Relaxed point defects in SnV2O7 (Pa-3)

Each is one defect in a periodic cell, named by the atoms that it adds and removes. Nearby atoms may have rearranged, and its site needn't be the most stable one. Unless it was free, the lattice is the bulk crystal's, which may come from another functional.

One interstitial O atom (O57Sn8V16, charge -2), loosely relaxed in r2SCAN:
81
Lattice="8.7705 8.7705 0 8.7705 0 -8.7705 0 8.7705 -8.7705" pbc="T T T"
Sn 13.17 13.181 -17.498
O 9.446 8.32 -15.671
O 10.856 11.025 -15.626
O 12.804 12.878 -15.585
V 11.78 11.839 -14.581
V 9.792 7.689 -14.143
O 11.425 7.921 -13.772
O 12.679 10.63 -13.68
O 10.68 12.755 -13.555
Sn 13.155 8.799 -13.15
Sn 13.157 17.501 -13.156
Sn 17.51 13.142 -13.139
Sn 8.8 13.152 -13.149
O 8.788 8.532 -12.958
O 6.207 9.684 -12.84
O 13.407 13.298 -12.836
O 7.232 5.458 -12.477
O 8.421 11.267 -12.381
V 7.752 9.728 -12.151
O 5.005 7.188 -12.103
V 14.323 14.3 -11.966
O 9.828 4.842 -11.435
O 3.657 9.584 -11.448
O 12.312 9.081 -11.28
O 9.323 13.731 -11.251
O 7.708 9.329 -10.493
O 5.488 5.108 -10.266
V 9.784 5.432 -9.846
O 9.417 7.1 -9.841
V 3.466 9.732 -9.771
V 12.029 9.855 -9.802
O 12.592 11.454 -9.809
V 9.759 14.094 -9.663
O 11.442 14.1 -9.465
O 1.882 9.299 -9.368
O 10.372 9.793 -9.395
O 3.814 11.325 -9.347
O 9.113 15.604 -9.25
O 11.284 5.163 -9.111
O 8.528 4.608 -8.907
O 4.566 8.637 -8.917
Sn 8.725 8.721 -8.817
Sn 0.028 8.783 -8.757
Sn 13.149 13.17 -8.801
O 12.934 8.99 -8.554
O 9.086 12.864 -8.576
O 6.324 12.46 -8.484
O 13.805 6.321 -8.382
O 8.312 1.907 -8.247
O 7.093 7.65 -8.198
O 15.665 8.324 -8.217
O 6.055 3.474 -8.051
V 7.738 3.438 -7.828
V 14.089 7.877 -7.805
O 8.044 10.362 -7.813
O 4.81 6.101 -7.684
V 5.453 7.669 -7.726
V 7.772 12.044 -7.719
O 12.092 12.495 -7.184
O 9.736 8.115 -7.133
O 8.074 3.819 -6.214
O 5.282 8.384 -6.2
O 13.881 7.956 -6.13
O 7.792 12.549 -6.1
V 3.23 3.238 -5.557
V 9.746 7.804 -5.455
O 3.813 1.65 -5.4
O 0.692 6.026 -5.348
O 9.036 6.311 -5.1
O 10.396 12.102 -5.007
O 11.312 7.909 -4.82
O 8.771 9.06 -4.674
O 4.225 4.326 -4.599
O 6.877 4.912 -3.886
O 4.949 6.916 -3.737
O 6.176 9.48 -3.7
V 5.268 5.269 -3.503
V 7.801 9.792 -3.392
O 8.114 11.457 -3.386
O 4.908 4.793 -1.921
O 8.193 9.096 -1.901

One interstitial Sn atom (O56Sn9V16, charge +4), loosely relaxed in r2SCAN:
81
Lattice="8.7705 8.7705 0 8.7705 0 -8.7705 0 8.7705 -8.7705" pbc="T T T"
O 12.136 12.835 -15.767
O 9.321 8.306 -15.639
O 12.946 10.546 -14.403
V 12.084 12.189 -14.229
V 9.822 7.859 -14.093
O 11.547 8.024 -14.011
O 9.354 6.265 -13.776
O 10.523 12.088 -13.657
Sn 8.851 4.421 -13.104
O 13.069 13.1 -13.148
Sn 13.15 8.698 -13.038
O 9.036 8.878 -12.874
O 6.294 9.481 -12.754
O 15.753 13.814 -12.638
O 13.743 15.736 -12.505
O 8.16 11.453 -12.205
V 14.159 14.146 -12.171
V 7.779 9.814 -12.038
O 12.014 9.406 -11.554
O 9.647 13.744 -11.425
O 9.591 4.691 -11.264
O 3.862 9.271 -11.247
O 13.884 13.827 -10.534
O 7.683 9.457 -10.343
O 9.335 7.129 -9.95
V 11.956 9.773 -9.878
V 9.809 5.503 -9.799
V 9.728 14.07 -9.783
V 3.475 9.771 -9.704
O 12.708 11.268 -9.698
O 11.462 5.5 -9.39
O 3.68 11.425 -9.411
O 9.16 15.611 -9.392
O 10.343 9.865 -9.297
O 1.965 9.221 -9.238
O 11.282 13.79 -9.206
O 12.852 8.562 -8.975
O 8.577 12.795 -9.009
Sn 13.079 4.522 -8.808
Sn 8.758 8.694 -8.836
Sn 17.533 8.78 -8.781
Sn 13.164 13.016 -8.826
O 8.871 4.709 -8.555
O 4.782 9.096 -8.48
O 6.27 3.637 -8.372
O 15.609 8.289 -8.39
O 7.065 7.495 -8.34
O 8.492 1.933 -8.181
O 13.961 6.11 -7.977
O 4.703 6.112 -7.894
V 14.068 7.821 -7.896
V 7.855 3.455 -7.799
V 5.516 7.533 -7.753
O 5.871 12.1 -7.849
V 7.705 12.104 -7.749
O 7.646 10.287 -7.56
O 9.607 8.156 -7.113
O 3.71 3.667 -7.036
Sn 5.621 10.255 -6.98
O 13.787 8.332 -6.319
O 8.087 12.77 -6.302
O 7.906 3.734 -6.128
O 5.574 8.323 -6.141
V 9.798 7.68 -5.472
V 3.442 3.423 -5.385
O 9.504 6.017 -5.309
O 3.849 1.846 -4.974
O 1.811 3.702 -5.039
O 11.325 8.066 -4.863
O 8.577 8.567 -4.554
Sn 4.423 0.013 -4.43
Sn 8.761 4.355 -4.407
O 4.456 4.515 -4.426
O 7.062 5.346 -3.873
O 6.085 9.678 -3.856
O 8.306 11.276 -3.886
V 7.781 9.723 -3.487
V 5.474 5.399 -3.309
O 4.921 7.018 -3.339
O 8.162 9.307 -1.9
O 5.372 4.714 -1.738

One interstitial Sn atom (O56Sn9V16, charge +2), loosely relaxed in r2SCAN:
81
Lattice="8.7705 8.7705 0 8.7705 0 -8.7705 0 8.7705 -8.7705" pbc="T T T"
Sn 10.435 10.454 -15.877
O 9.523 8.431 -15.743
O 12.671 12.598 -15.625
O 14.086 16.81 -14.786
V 9.708 7.687 -14.141
V 12.332 12.33 -13.98
O 12.564 10.672 -13.664
O 10.686 12.678 -13.724
O 11.249 8.15 -13.65
Sn 8.773 13.155 -13.156
O 8.524 8.406 -13.086
O 13.346 13.317 -12.958
O 8.459 11.186 -12.651
O 7.171 5.522 -12.57
O 6.089 9.729 -12.548
V 7.736 9.728 -12.157
O 16.819 11.536 -12.201
O 4.964 7.163 -12.028
V 14.362 14.357 -11.949
O 9.744 5.002 -11.465
O 12.496 9.078 -11.259
O 9.495 13.489 -11.299
O 7.97 9.396 -10.515
O 5.527 4.977 -10.365
V 9.732 5.391 -9.816
V 3.408 9.702 -9.846
V 12.202 9.81 -9.755
O 12.671 11.44 -9.786
V 9.859 14.121 -9.779
O 9.333 15.742 -9.704
O 9.403 7.034 -9.583
O 11.532 14.097 -9.509
O 3.898 11.235 -9.353
O 10.577 9.665 -9.303
O 11.187 4.897 -9.088
O 4.452 8.51 -9.125
O 1.795 9.521 -9.125
O 8.406 4.458 -9.038
Sn 13.155 4.39 -8.769
Sn 13.161 13.146 -8.776
Sn 8.812 8.809 -8.733
O 13.196 8.996 -8.523
O 6.289 12.516 -8.464
O 9.032 13.183 -8.549
O 15.749 7.831 -8.201
O 7.034 7.949 -8.161
O 13.49 6.247 -8.054
O 8.416 1.802 -8.032
O 6.023 3.374 -8.003
O 8.224 10.571 -7.888
V 7.69 3.412 -7.844
O 4.991 6.081 -7.796
V 5.394 7.726 -7.809
V 14.123 7.765 -7.687
V 7.791 12.201 -7.735
O 12.091 12.567 -7.146
O 9.654 8.23 -6.967
O 8.183 3.902 -6.311
O 4.925 8.456 -6.348
O 7.762 12.659 -6.102
V 3.228 3.232 -5.545
O 3.809 1.639 -5.438
O 0.755 6.023 -5.414
V 9.8 7.795 -5.337
O 9.074 6.291 -5.028
O 10.401 12.095 -4.971
O 11.429 7.773 -4.867
O 4.241 4.263 -4.535
Sn 4.388 8.774 -4.387
Sn 13.145 8.766 -4.379
O 8.974 9.033 -4.362
Sn 8.767 13.163 -4.397
O 6.227 9.533 -4.039
O 4.966 6.893 -3.893
O 6.882 4.859 -3.829
V 5.265 5.266 -3.509
V 7.756 9.868 -3.415
O 3.38 0.766 -2.741
O 4.867 4.94 -1.891
O 7.831 9.323 -1.8
Sn 8.643 8.643 -0.128

One interstitial Sn atom (O56Sn9V16, charge +3, atomic moments summing to 0.8 μB), loosely relaxed in r2SCAN:
81
Lattice="8.7705 8.7705 0 8.7705 0 -8.7705 0 8.7705 -8.7705" pbc="T T T"
Sn 10.511 10.437 -15.795
O 12.529 12.416 -15.766
O 9.767 8.482 -15.688
V 9.779 7.626 -14.098
V 12.205 12.214 -14.102
O 12.205 10.457 -13.938
O 10.546 12.58 -13.944
O 11.334 7.829 -13.521
O 8.615 8.428 -13.091
O 13.228 13.098 -13.06
O 8.436 11.191 -12.675
O 15.821 14.206 -12.685
O 6.098 9.606 -12.483
V 7.759 9.711 -12.16
O 16.842 11.542 -12.182
V 14.257 14.239 -12.053
O 13.598 15.792 -12.141
O 9.641 5.073 -11.473
O 9.612 13.585 -11.357
O 12.438 9.104 -11.321
O 8.059 9.396 -10.534
O 14.228 13.643 -10.474
V 3.456 9.759 -9.86
V 9.726 5.398 -9.811
V 12.242 9.761 -9.764
O 12.668 11.399 -9.764
V 9.897 14.21 -9.807
O 9.467 15.876 -9.708
O 4.037 11.301 -9.578
O 9.4 7.023 -9.509
O 11.545 14.091 -9.466
O 10.651 9.587 -9.232
O 11.206 4.901 -9.135
O 4.455 8.563 -9.097
O 8.458 4.432 -8.97
O 1.857 9.732 -9.019
Sn 13.175 13.113 -8.785
Sn 8.835 8.828 -8.722
O 13.319 8.895 -8.633
O 8.981 13.301 -8.626
O 6.274 12.51 -8.477
O 7.033 8.015 -8.176
O 6.053 3.3 -8.109
O 15.886 7.834 -8.057
O 8.287 10.641 -7.984
O 5.072 6.067 -7.888
O 13.598 6.185 -7.934
O 8.521 1.832 -7.776
V 7.684 3.437 -7.778
V 5.413 7.725 -7.825
V 7.806 12.246 -7.79
V 14.211 7.74 -7.668
O 3.385 3.815 -7.111
O 9.556 8.304 -6.895
O 4.929 8.421 -6.348
O 7.941 4.038 -6.239
O 7.786 12.628 -6.14
O 14.055 8.101 -6.029
V 3.269 3.283 -5.5
O 0.64 6.008 -5.488
O 3.853 1.696 -5.352
V 9.717 7.825 -5.286
O 9.051 6.283 -5.031
O 1.665 3.379 -4.944
O 11.354 7.842 -4.86
O 4.268 4.346 -4.506
Sn 8.723 4.403 -4.352
Sn 4.395 8.731 -4.4
Sn 13.114 8.755 -4.374
Sn 8.748 13.15 -4.419
O 8.815 8.982 -4.259
O 5.212 6.952 -3.947
O 6.101 9.711 -3.947
O 6.901 4.787 -3.611
V 5.303 5.328 -3.476
V 7.672 9.907 -3.322
O 3.324 0.671 -2.721
O 4.797 5.173 -1.869
O 7.793 9.446 -1.665
Sn 4.402 4.425 -0.05
Sn 8.707 8.71 -0.066

One interstitial Sn atom (O56Sn9V16, charge +1, atomic moments summing to 0.9 μB), loosely relaxed in r2SCAN:
81
Lattice="8.7705 8.7705 0 8.7705 0 -8.7705 0 8.7705 -8.7705" pbc="T T T"
Sn 10.42 10.424 -15.878
O 9.572 8.398 -15.767
O 12.695 12.588 -15.623
O 14.081 16.792 -14.772
V 9.718 7.674 -14.131
V 12.333 12.333 -13.98
O 10.695 12.709 -13.73
O 11.252 8.145 -13.605
O 12.559 10.683 -13.634
Sn 13.152 8.774 -13.157
O 8.507 8.417 -13.1
O 13.348 13.326 -12.962
O 8.47 11.192 -12.66
O 7.172 5.535 -12.564
O 6.082 9.747 -12.56
V 7.734 9.73 -12.17
O 16.807 11.548 -12.197
O 4.964 7.168 -12.012
V 14.363 14.362 -11.945
O 9.766 5.001 -11.474
O 9.498 13.483 -11.301
O 12.511 9.072 -11.245
O 7.952 9.42 -10.509
O 5.532 4.977 -10.362
V 3.411 9.707 -9.852
V 9.737 5.384 -9.82
O 12.676 11.443 -9.793
V 9.865 14.119 -9.781
V 12.208 9.812 -9.745
O 9.341 15.742 -9.729
O 9.423 7.039 -9.601
O 11.539 14.097 -9.511
O 3.934 11.237 -9.373
O 10.578 9.674 -9.303
O 8.41 4.447 -9.053
O 11.19 4.886 -9.079
O 4.439 8.492 -9.123
O 1.79 9.56 -9.14
Sn 4.397 4.374 -8.771
Sn 4.385 13.153 -8.771
Sn 8.805 8.805 -8.748
O 13.195 9 -8.509
O 6.299 12.526 -8.473
O 9.039 13.183 -8.545
O 15.744 7.807 -8.189
O 7.028 7.945 -8.151
O 13.475 6.243 -8.053
O 8.402 1.795 -7.987
O 6.014 3.36 -8.002
O 8.218 10.565 -7.877
V 7.686 3.421 -7.838
O 4.993 6.071 -7.781
V 5.383 7.722 -7.811
V 14.118 7.757 -7.676
V 7.794 12.2 -7.734
O 12.076 12.566 -7.152
O 9.654 8.215 -6.979
O 8.178 3.936 -6.309
O 4.911 8.455 -6.345
O 7.751 12.652 -6.098
V 3.224 3.229 -5.549
O 12.582 10.408 -5.457
O 0.773 5.999 -5.432
V 9.796 7.802 -5.339
O 9.064 6.302 -5.013
O 10.396 12.07 -4.976
O 11.428 7.773 -4.877
O 4.236 4.263 -4.534
Sn 4.371 0.003 -4.37
Sn 0.002 4.401 -4.4
Sn 8.774 4.385 -4.388
O 8.975 9.046 -4.367
O 6.225 9.532 -4.052
O 4.978 6.894 -3.892
O 6.88 4.855 -3.822
V 5.263 5.266 -3.51
V 7.751 9.876 -3.417
O 3.354 0.774 -2.759
O 4.866 4.95 -1.89
O 7.809 9.333 -1.797
Sn 8.639 8.638 -0.126

O in place of one V atom (O57Sn8V15, charge +1), loosely relaxed in r2SCAN:
80
Lattice="8.7705 8.7705 0 8.7705 0 -8.7705 0 8.7705 -8.7705" pbc="T T T"
O 13.646 14.799 -16.346
O 9.63 8.278 -15.733
O 11.585 12.863 -15.691
O 11.918 12.157 -14.641
V 9.712 7.768 -14.109
O 9.42 6.115 -14.013
O 11.044 12.097 -13.698
O 11.197 8.172 -13.353
O 8.426 8.574 -13.201
O 13.146 13.719 -13.161
Sn 8.82 13.139 -13.148
Sn 17.508 13.149 -13.133
Sn 13.103 8.751 -12.983
O 6.107 9.975 -12.556
O 15.813 14.025 -12.571
O 8.598 11.27 -12.431
V 7.74 9.81 -12.152
O 5.106 7.341 -12.062
V 14.167 14.371 -12.086
O 9.709 4.953 -11.411
O 9.718 13.602 -11.421
O 12.562 9.577 -11.275
O 7.905 9.329 -10.531
O 13.858 13.66 -10.512
V 3.224 9.984 -9.946
V 9.787 5.409 -9.787
V 9.737 14.097 -9.781
O 9.42 15.755 -9.651
V 12.207 9.714 -9.605
O 9.05 6.917 -9.527
O 10.563 9.434 -9.351
O 1.696 9.619 -9.331
O 11.407 5.45 -9.236
O 4.447 8.925 -9.218
O 12.638 11.253 -9.092
O 11.244 13.761 -9.121
O 8.934 4.16 -8.872
O 8.469 13.249 -8.878
Sn 13.13 4.502 -8.756
Sn 8.736 8.783 -8.751
Sn 8.741 17.448 -8.765
Sn 4.399 4.401 -8.724
O 13.156 8.544 -8.693
O 4.882 6.326 -8.153
O 15.81 7.684 -8.242
O 6.25 3.796 -8.089
O 5.935 12.207 -8.106
O 8.006 1.643 -8.014
V 5.254 7.932 -8.04
O 6.913 8.19 -8.031
O 8.273 10.619 -7.988
V 7.837 3.311 -7.783
V 7.624 12.166 -7.76
V 14.234 7.638 -7.616
O 9.593 8.222 -6.992
O 3.717 4.171 -6.796
O 4.426 8.271 -6.475
O 8.301 3.702 -6.188
O 7.917 12.664 -6.182
O 14.208 8.31 -6.076
O 4.409 9.664 -6.029
O 3.867 1.765 -5.432
V 9.902 7.713 -5.404
V 3.368 3.378 -5.344
O 9.466 6.063 -5.214
O 11.53 7.928 -5.028
O 1.726 3.49 -4.942
Sn 4.45 0.107 -4.362
O 8.941 8.704 -4.314
O 4.313 4.165 -4.034
O 6.235 9.411 -4.01
O 6.984 5.023 -3.865
O 4.906 6.892 -3.789
O 8.227 11.332 -3.548
V 7.798 9.701 -3.393
V 5.4 5.323 -3.328
O 3.323 0.911 -2.828
O 7.882 9.198 -1.783
O 5.316 5.148 -1.641
O 3.615 2.833 -0.804

O in place of one V atom (O57Sn8V15, charge -1), loosely relaxed in r2SCAN:
80
Lattice="8.7705 8.7705 0 8.7705 0 -8.7705 0 8.7705 -8.7705" pbc="T T T"
Sn 13.054 13.125 -17.345
O 9.635 8.16 -15.863
O 11.665 12.473 -15.84
O 12.425 10.514 -14.627
O 11.849 11.846 -14.405
V 9.814 7.731 -14.229
O 9.378 6.117 -14.021
O 10.515 11.655 -13.908
O 11.418 7.931 -13.694
O 8.722 8.701 -13.235
Sn 13.119 8.929 -13.222
Sn 8.926 13.081 -13.167
Sn 8.807 4.373 -13.104
O 13.253 13.444 -12.939
O 6.192 9.848 -12.696
O 15.924 13.962 -12.435
O 5.191 7.251 -12.284
O 8.477 11.334 -12.273
V 7.795 9.784 -12.183
V 14.253 14.309 -12.027
O 12.289 9.536 -11.492
O 3.498 9.407 -11.448
O 9.845 13.6 -11.436
O 9.763 4.837 -11.34
O 7.876 9.257 -10.575
O 5.229 5.161 -10.332
V 12.13 9.807 -9.815
V 3.301 9.85 -9.834
V 9.756 14.14 -9.824
O 9.27 15.764 -9.763
V 9.762 5.359 -9.738
O 9.224 6.964 -9.659
O 3.813 11.46 -9.649
O 12.586 11.39 -9.452
O 10.517 9.559 -9.356
O 1.668 9.656 -9.395
O 11.337 5.284 -9.122
O 11.281 13.991 -9.131
O 13.153 8.665 -8.929
O 4.32 8.787 -8.858
O 8.597 13.155 -8.894
O 8.715 4.304 -8.771
Sn 8.731 8.737 -8.807
Sn 4.37 4.461 -8.711
O 15.763 7.769 -8.287
O 6.961 7.907 -8.268
O 6.114 3.564 -8.12
O 8.197 10.521 -7.982
O 6.034 12.271 -8.037
O 8.109 1.671 -7.915
O 4.818 6.234 -7.757
V 14.144 7.72 -7.779
V 5.343 7.831 -7.773
V 7.708 12.128 -7.751
V 7.724 3.312 -7.701
O 13.599 6.114 -7.696
O 9.566 8.167 -7.034
O 3.586 3.969 -6.906
O 14.015 8.414 -6.25
O 5.222 8.47 -6.207
O 8.055 12.591 -6.169
O 7.941 3.804 -6.086
V 9.813 7.706 -5.421
V 3.453 3.467 -5.302
O 3.916 1.846 -5.215
O 9.513 6.035 -5.249
O 11.402 8.046 -4.973
O 1.834 3.586 -4.841
Sn 4.45 0.068 -4.402
O 8.676 8.609 -4.404
O 4.476 4.469 -4.246
O 6.109 9.822 -3.953
O 7.131 5.164 -3.66
O 5.079 7.134 -3.592
O 8.401 11.281 -3.561
V 7.721 9.75 -3.416
V 5.503 5.509 -3.233
O 7.784 9.255 -1.794
O 5.169 5.103 -1.606
Sn 8.722 8.726 -0.052

O in place of one V atom (O57Sn8V15, charge -2, atomic moments summing to 0.8 μB), loosely relaxed in r2SCAN:
80
Lattice="8.7705 8.7705 0 8.7705 0 -8.7705 0 8.7705 -8.7705" pbc="T T T"
O 11.858 12.776 -16.044
O 9.673 8.089 -15.848
O 12.244 10.381 -14.339
V 9.742 7.76 -14.179
O 9.041 6.252 -13.886
O 10.341 11.552 -13.826
O 11.782 11.616 -13.848
O 11.356 7.757 -13.636
O 8.758 8.942 -13.301
Sn 13.067 8.829 -13.167
Sn 17.389 13.139 -13.194
Sn 4.443 8.801 -13.149
Sn 8.981 13.033 -13.144
O 15.464 13.5 -12.869
O 6.146 9.878 -12.662
O 12.729 13.701 -12.583
O 5.382 7.24 -12.362
V 7.758 9.83 -12.132
O 8.329 11.423 -12.038
V 14.119 14.283 -12.032
O 12.177 9.442 -11.451
O 9.955 13.711 -11.499
O 3.516 9.175 -11.365
O 9.057 4.965 -11.302
O 7.921 9.087 -10.61
O 5.412 5.243 -10.281
V 9.873 14.215 -9.878
O 11.351 5.001 -9.829
V 9.708 5.34 -9.791
V 3.425 9.743 -9.777
V 12.089 9.94 -9.829
O 9.308 15.817 -9.778
O 4.082 11.289 -9.701
O 12.556 11.56 -9.679
O 9.509 6.999 -9.461
O 1.797 9.689 -9.267
O 10.508 9.708 -9.248
O 11.396 14.113 -9.154
O 8.743 13.139 -9.051
O 13.227 8.974 -8.908
Sn 13.053 4.398 -8.758
O 4.406 8.635 -8.786
Sn 8.763 8.741 -8.774
Sn 0.042 8.767 -8.795
Sn 4.448 4.473 -8.722
O 8.851 4.362 -8.569
O 15.796 7.906 -8.288
O 6.182 3.516 -8.164
O 7.051 7.805 -8.188
O 8.019 10.519 -8.155
O 13.53 6.34 -8.068
O 6.145 12.556 -8.094
O 8.228 1.697 -7.852
V 7.773 12.183 -7.903
V 14.152 7.878 -7.847
V 5.429 7.735 -7.679
V 7.779 3.315 -7.637
O 4.912 6.127 -7.603
O 3.587 3.796 -6.966
O 9.57 8.312 -6.935
O 8.289 12.578 -6.351
O 13.943 8.431 -6.253
O 5.264 8.421 -6.139
O 7.87 3.717 -5.987
O 9.486 5.974 -5.369
V 9.813 7.646 -5.391
V 3.399 3.477 -5.308
O 3.679 1.825 -5.037
O 11.401 7.932 -4.893
O 1.848 3.916 -4.77
O 4.603 4.415 -4.396
O 8.645 8.439 -4.301
O 6.087 9.691 -3.811
O 8.43 11.186 -3.811
O 7.22 5.24 -3.72
O 5.048 7.07 -3.586
V 7.743 9.695 -3.418
V 5.571 5.457 -3.33
O 7.941 9.413 -1.755
O 5.281 4.981 -1.73

O in place of one Sn atom (O57Sn7V16, charge +2, atomic moments summing to 3.3 μB), loosely relaxed in r2SCAN:
80
Lattice="8.7705 8.7705 0 8.7705 0 -8.7705 0 8.7705 -8.7705" pbc="T T T"
O 16.079 16.539 -16.878
O 12.338 12.624 -15.77
V 9.862 7.823 -14.116
V 12.158 12.157 -14.148
O 9.357 6.231 -13.9
O 12.862 10.643 -13.842
O 10.507 12.145 -13.738
O 11.402 8.164 -13.537
O 8.622 8.946 -13.548
Sn 8.794 13.103 -13.216
O 12.981 13.343 -13.145
O 15.704 13.965 -12.745
O 6.079 9.628 -12.515
O 8.202 11.41 -12.258
V 7.744 9.776 -12.225
O 13.691 15.835 -12.163
V 14.14 14.203 -12.127
O 9.728 13.793 -11.523
O 3.274 9.302 -11.413
O 9.423 4.926 -11.314
O 12.477 9.342 -11.278
O 8.195 9.082 -10.749
O 14.013 13.584 -10.546
O 9.522 16.026 -10.01
V 9.826 14.308 -9.922
V 3.073 9.835 -9.806
V 9.679 5.256 -9.681
V 12.172 9.779 -9.686
O 3.803 11.363 -9.628
O 12.429 11.437 -9.463
O 11.327 5.201 -9.301
O 9.041 6.76 -9.26
O 11.378 14.139 -9.284
O 10.633 9.266 -9.241
O 8.627 13.483 -8.942
Sn 4.357 4.467 -8.761
Sn 8.689 8.758 -8.788
O 8.828 3.905 -8.749
O 3.915 8.726 -8.662
O 13.375 8.895 -8.635
O 6.736 8.352 -8.411
O 8.403 10.72 -8.279
O 6.159 3.555 -8.221
O 6.152 12.341 -8.225
O 8.006 0.15 -8.101
O 5.016 6.218 -8
O 13.766 6.191 -7.993
V 7.812 12.266 -7.912
V 7.682 3.084 -7.773
V 5.217 7.897 -7.804
V 14.212 7.758 -7.658
O 7.282 1.151 -7.572
O 3.579 3.939 -6.975
O 1.435 8.043 -7.03
O 9.324 8.364 -6.894
O 8.117 12.711 -6.311
O 7.929 3.556 -6.197
O 5.163 8.284 -6.147
O 14.055 8.115 -6.043
V 3.401 3.364 -5.39
O 9.332 6.037 -5.393
V 9.783 7.685 -5.407
O 3.824 1.716 -5.291
O 11.452 7.839 -5.127
O 1.833 3.642 -4.833
O 4.501 4.279 -4.362
Sn 8.759 13.179 -4.433
Sn 4.303 0.006 -4.309
Sn 4.555 8.824 -4.298
O 8.981 8.561 -4.105
O 7.073 5.234 -3.875
O 8.25 11.322 -3.868
O 4.883 6.953 -3.593
O 6.332 9.37 -3.502
V 5.453 5.375 -3.373
V 7.969 9.769 -3.269
O 5.25 4.932 -1.749
O 8.254 9.806 -1.603
O 1.439 1.223 -0.652
Sn 4.359 4.34 -0.028

O in place of one Sn atom (O57Sn7V16, charge +4, atomic moments summing to 3.3 μB), loosely relaxed in r2SCAN:
80
Lattice="8.7705 8.7705 0 8.7705 0 -8.7705 0 8.7705 -8.7705" pbc="T T T"
Sn 13.117 13.108 -17.508
O 12.428 12.635 -15.652
O 14.117 16.797 -14.836
V 9.884 7.765 -14.256
O 9.439 6.143 -14.093
V 12.282 12.24 -14
O 11.409 8.101 -13.651
O 12.797 10.645 -13.692
O 8.675 8.843 -13.571
O 10.699 12.525 -13.444
Sn 17.535 13.206 -13.203
Sn 4.416 8.77 -13.14
Sn 8.808 13.178 -13.074
O 13.34 13.309 -13.077
O 6.153 9.729 -12.675
O 7.139 5.434 -12.53
V 7.807 9.769 -12.289
O 8.393 11.358 -12.274
O 13.722 15.898 -12.094
V 14.299 14.297 -11.99
O 9.689 4.831 -11.389
O 3.48 9.419 -11.393
O 12.485 9.191 -11.252
O 9.279 14.09 -11.297
O 8.084 9.078 -10.774
O 14.153 13.695 -10.399
V 9.727 5.247 -9.755
V 3.054 9.777 -9.828
V 12.162 9.772 -9.709
V 9.753 14.261 -9.692
O 9.071 6.774 -9.49
O 3.476 11.343 -9.48
O 12.741 11.35 -9.503
O 11.372 13.87 -9.508
O 10.543 9.523 -9.336
O 9.775 15.984 -9.273
O 11.305 5.194 -9.137
O 8.712 3.949 -8.887
Sn 8.692 8.718 -8.877
Sn 4.352 4.438 -8.726
O 3.914 8.771 -8.744
O 8.712 13.306 -8.661
O 13.156 8.752 -8.562
O 6.76 8.121 -8.433
O 6.11 12.21 -8.324
O 16.057 8.029 -8.238
O 7.91 0.43 -8.1
O 8.283 10.546 -8.058
O 13.929 6.136 -8.042
O 4.732 6.277 -7.889
O 7.043 1.428 -7.826
O 6.139 3.892 -7.81
V 5.22 7.883 -7.785
V 7.712 12.116 -7.766
V 7.676 3.299 -7.682
V 14.211 7.738 -7.699
O 1.453 8.142 -7.174
O 9.587 8.152 -7.123
O 3.398 3.864 -7.039
O 8.29 3.594 -6.17
O 5.211 8.421 -6.177
O 7.816 12.562 -6.129
V 3.246 3.261 -5.458
V 9.844 7.73 -5.516
O 3.804 1.65 -5.358
O 9.172 6.212 -5.205
O 11.455 7.838 -5.003
O 1.628 3.359 -4.939
O 8.946 9.025 -4.587
O 4.214 4.262 -4.393
Sn 4.506 8.772 -4.3
O 6.884 4.963 -3.975
O 4.907 6.889 -3.677
O 6.381 9.27 -3.507
O 8.02 11.46 -3.52
V 5.305 5.259 -3.427
V 7.96 9.807 -3.436
O 5.071 4.816 -1.799
O 8.99 9.241 -1.847
O 1.091 1.356 -1.462

O in place of one Sn atom (O57Sn7V16, charge +1, atomic moments summing to 2.5 μB), loosely relaxed in r2SCAN:
80
Lattice="8.7705 8.7705 0 8.7705 0 -8.7705 0 8.7705 -8.7705" pbc="T T T"
O 16.101 16.536 -16.882
O 12.319 12.658 -15.789
V 9.864 7.829 -14.159
V 12.132 12.158 -14.176
O 9.323 6.205 -13.949
O 12.785 10.623 -13.921
O 10.488 12.169 -13.744
O 8.555 8.971 -13.565
O 11.32 8.12 -13.292
Sn 8.784 13.11 -13.196
Sn 4.309 8.776 -13.071
Sn 13.19 8.791 -13.118
O 12.986 13.296 -13.145
O 15.689 13.955 -12.742
O 6.057 9.607 -12.464
O 8.171 11.425 -12.268
V 7.744 9.766 -12.247
O 13.644 15.804 -12.165
V 14.127 14.178 -12.127
O 9.702 13.811 -11.49
O 3.236 9.314 -11.442
O 9.433 4.914 -11.305
O 12.604 9.442 -11.245
O 8.233 9.073 -10.769
O 14.006 13.547 -10.55
O 9.531 16.008 -9.968
V 9.829 14.307 -9.881
V 3.086 9.854 -9.827
V 9.698 5.242 -9.68
V 12.208 9.78 -9.659
O 3.86 11.367 -9.653
O 12.397 11.439 -9.378
O 11.352 5.196 -9.315
O 9.045 6.738 -9.251
O 10.67 9.209 -9.273
O 11.392 14.126 -9.272
O 8.634 13.49 -8.888
Sn 8.709 8.748 -8.822
Sn 4.381 13.113 -8.802
O 8.844 3.89 -8.745
Sn 4.371 4.46 -8.746
O 3.946 8.707 -8.733
O 13.411 8.898 -8.604
O 6.757 8.375 -8.396
O 8.436 10.715 -8.321
O 6.17 3.52 -8.235
O 6.155 12.324 -8.205
O 8.06 0.14 -8.091
O 5.073 6.206 -8.048
O 13.791 6.195 -7.973
V 7.819 12.239 -7.905
V 7.698 3.082 -7.763
V 5.223 7.892 -7.839
V 14.249 7.758 -7.635
O 7.348 1.149 -7.528
O 1.353 8.104 -6.962
O 3.623 3.99 -6.929
O 9.335 8.357 -6.917
O 8.113 12.612 -6.289
O 7.918 3.593 -6.198
O 5.09 8.25 -6.186
O 14.078 8.11 -6.021
V 3.426 3.375 -5.36
O 9.344 6.039 -5.381
V 9.779 7.693 -5.418
O 3.865 1.73 -5.292
O 11.451 7.865 -5.134
O 1.849 3.616 -4.826
Sn 0.009 4.448 -4.45
O 4.495 4.292 -4.294
O 8.945 8.575 -4.149
O 7.08 5.272 -3.887
O 8.28 11.368 -3.804
O 6.269 9.439 -3.741
O 4.925 6.98 -3.56
V 7.885 9.787 -3.363
V 5.471 5.401 -3.347
O 5.311 4.966 -1.713
O 8.023 9.691 -1.68
O 1.473 1.289 -0.667
